Relaxed structures: P63/mmc Ti(0001) on P63/mmc GaSe(0001)

12 cells of Ti(0001) on 7 of GaSe(0001), with [01-10] along [5-4-10]; the film is strained by −2.1% and −2.1% in the plane and +1.3% along its normal. The learned potential PET-MAD placed the film on the substrate, for up to three pairs of terminations. DFT then relaxed up to 6 Å on each side of the interface, with the rest of the substrate held and the rest of the film rigid, and the same atoms of each slab alone.

The interface (Ga42Se42Ti60), relaxed in r2SCAN+rVV10:
144
Lattice="-1.8787 9.7623 0 -7.515 -6.5082 0 0 0 46.08" pbc="T T F"
Se -7.516 -4.335 6.671
Se -5.637 -1.081 6.671
Se -1.88 -1.081 6.671
Se -7.516 2.173 6.671
Se -3.759 2.173 6.671
Se -5.637 5.427 6.671
Se -1.88 5.427 6.671
Ga -7.517 -2.167 7.834
Ga -3.76 -2.167 7.834
Ga -5.638 1.087 7.834
Ga -1.881 1.087 7.834
Ga -7.517 4.341 7.834
Ga -3.76 4.341 7.834
Ga -1.881 7.596 7.834
Ga -7.514 -2.17 10.275
Ga -3.756 -2.17 10.275
Ga -5.635 1.085 10.275
Ga -1.878 1.085 10.275
Ga -7.514 4.339 10.275
Ga -3.756 4.339 10.275
Ga -1.878 7.593 10.275
Se -7.515 -4.339 11.436
Se -5.636 -1.085 11.436
Se -1.879 -1.085 11.436
Se -7.515 2.169 11.436
Se -3.758 2.169 11.436
Se -5.636 5.423 11.436
Se -1.879 5.423 11.436
Se -7.515 -2.169 14.696
Se -3.758 -2.169 14.696
Se -5.636 1.085 14.696
Se -1.879 1.085 14.696
Se -7.515 4.339 14.696
Se -3.757 4.339 14.696
Se -1.879 7.593 14.696
Ga -7.515 -4.339 15.855
Ga -5.636 -1.085 15.855
Ga -1.879 -1.085 15.855
Ga -7.515 2.169 15.855
Ga -3.758 2.169 15.855
Ga -5.636 5.423 15.855
Ga -1.879 5.423 15.855
Ga -7.515 -4.339 18.288
Ga -5.636 -1.085 18.288
Ga -1.879 -1.085 18.288
Ga -7.515 2.169 18.288
Ga -3.758 2.169 18.288
Ga -5.636 5.423 18.288
Ga -1.879 5.423 18.288
Se -7.515 -2.169 19.448
Se -3.758 -2.169 19.448
Se -5.636 1.085 19.448
Se -1.879 1.085 19.448
Se -7.515 4.339 19.448
Se -3.757 4.339 19.448
Se -1.879 7.593 19.448
Se -7.515 -4.339 22.707
Se -5.636 -1.085 22.707
Se -1.879 -1.085 22.707
Se -7.515 2.169 22.707
Se -3.758 2.169 22.707
Se -5.636 5.423 22.707
Se -1.879 5.423 22.707
Ga -3.807 -2.149 23.811
Ga -3.777 4.344 23.838
Ga -1.843 7.567 23.809
Ga -7.499 -2.221 23.944
Ga -5.626 1.104 23.947
Ga -1.895 1.093 23.919
Ga -7.463 4.35 23.899
Ga -4.95 7.05 26.03
Ga -3.081 5.029 26.052
Ga -2.586 7.801 26.128
Ga -8.117 -1.274 26.154
Ga -1.191 0.518 26.212
Ga -6.271 -5.415 26.288
Ga -6.455 0.597 26.269
Se -4.436 -3.595 27.867
Se -7.185 2.602 27.898
Se -3.687 3.536 27.939
Se -4.849 -0.044 28.21
Se -7.792 -2.085 28.548
Se -2.438 7.071 28.519
Se -1.619 0.713 28.629
Ti -5.23 2.515 29.716
Ti -4.29 5.342 29.722
Ti -6.888 4.538 29.754
Ti -2.19 3.003 29.913
Ti -4.347 -2.134 29.988
Ti -8.235 1.832 30.119
Ti -6.427 -0.269 30.173
Ti -3.489 0.549 30.278
Ti -3.584 8.232 30.346
Ti -1.581 5.64 30.352
Ti -6.756 -3.208 30.492
Ti -7.651 -5.586 30.586
Ti -3.987 3.619 32.066
Ti -6.886 3.065 32.237
Ti -5.894 5.85 32.167
Ti -5.097 0.993 32.376
Ti -3.212 6.317 32.387
Ti -5.857 -1.733 32.51
Ti -2.139 1.455 32.463
Ti -1.164 4.037 32.465
Ti -3.152 -1.166 32.564
Ti -7.825 0.319 32.553
Ti -2.113 8.946 32.574
Ti -6.685 -4.528 32.761
Ti -7.166 -2.888 34.829
Ti -4.348 -2.346 34.829
Ti -6.227 -0.177 34.829
Ti -3.409 0.366 34.829
Ti -0.591 0.908 34.829
Ti -8.106 1.993 34.829
Ti -5.288 2.535 34.829
Ti -2.47 3.078 34.829
Ti -7.166 4.705 34.829
Ti -4.348 5.247 34.829
Ti -1.53 5.789 34.829
Ti -3.409 7.959 34.829
Ti -6.854 -4.518 37.216
Ti -5.914 -1.807 37.216
Ti -3.096 -1.264 37.216
Ti -7.793 0.363 37.216
Ti -4.975 0.905 37.216
Ti -2.157 1.448 37.216
Ti -6.854 3.075 37.216
Ti -4.036 3.617 37.216
Ti -1.218 4.159 37.216
Ti -5.914 5.786 37.216
Ti -3.096 6.329 37.216
Ti -2.157 9.04 37.216
Ti -7.171 -2.892 39.415
Ti -4.353 -2.349 39.415
Ti -6.231 -0.18 39.415
Ti -3.413 0.363 39.415
Ti -0.595 0.905 39.415
Ti -8.11 1.99 39.415
Ti -5.292 2.532 39.415
Ti -2.474 3.074 39.415
Ti -7.171 4.701 39.415
Ti -4.353 5.244 39.415
Ti -1.534 5.786 39.415
Ti -3.413 7.955 39.415

The strained slab of P63/mmc Ti(0001) alone (Ti60), relaxed in r2SCAN+rVV10:
60
Lattice="-1.8787 9.7623 0 -7.515 -6.5082 0 0 0 22.4" pbc="T T F"
Ti -7.149 -2.909 6.616
Ti -4.331 -2.365 6.619
Ti -6.209 -0.196 6.615
Ti -3.39 0.345 6.619
Ti -0.573 0.889 6.619
Ti -8.088 1.972 6.616
Ti -5.268 2.513 6.619
Ti -2.451 3.057 6.615
Ti -7.148 4.686 6.615
Ti -4.331 5.226 6.619
Ti -1.511 5.772 6.622
Ti -3.392 7.937 6.614
Ti -6.837 -4.534 8.803
Ti -5.9 -1.822 8.801
Ti -3.079 -1.281 8.803
Ti -7.775 0.348 8.804
Ti -4.959 0.887 8.803
Ti -2.142 1.433 8.803
Ti -6.838 3.06 8.8
Ti -4.018 3.601 8.803
Ti -1.202 4.142 8.802
Ti -5.899 5.77 8.803
Ti -3.081 6.314 8.803
Ti -2.142 9.022 8.8
Ti -7.152 -2.907 11.201
Ti -4.333 -2.365 11.201
Ti -6.212 -0.195 11.201
Ti -3.394 0.347 11.201
Ti -0.576 0.89 11.201
Ti -8.091 1.974 11.201
Ti -5.273 2.517 11.201
Ti -2.455 3.059 11.201
Ti -7.152 4.686 11.201
Ti -4.333 5.228 11.201
Ti -1.515 5.771 11.201
Ti -3.394 7.94 11.201
Ti -6.839 -4.537 13.588
Ti -5.9 -1.825 13.588
Ti -3.081 -1.283 13.588
Ti -7.778 0.344 13.588
Ti -4.96 0.887 13.588
Ti -2.142 1.429 13.588
Ti -6.839 3.056 13.588
Ti -4.021 3.598 13.588
Ti -1.203 4.141 13.588
Ti -5.9 5.768 13.588
Ti -3.081 6.31 13.588
Ti -2.142 9.022 13.588
Ti -7.156 -2.91 15.787
Ti -4.338 -2.368 15.787
Ti -6.216 -0.198 15.787
Ti -3.398 0.344 15.787
Ti -0.58 0.886 15.787
Ti -8.095 1.971 15.787
Ti -5.277 2.513 15.787
Ti -2.459 3.056 15.787
Ti -7.156 4.683 15.787
Ti -4.338 5.225 15.787
Ti -1.52 5.767 15.787
Ti -3.398 7.937 15.787
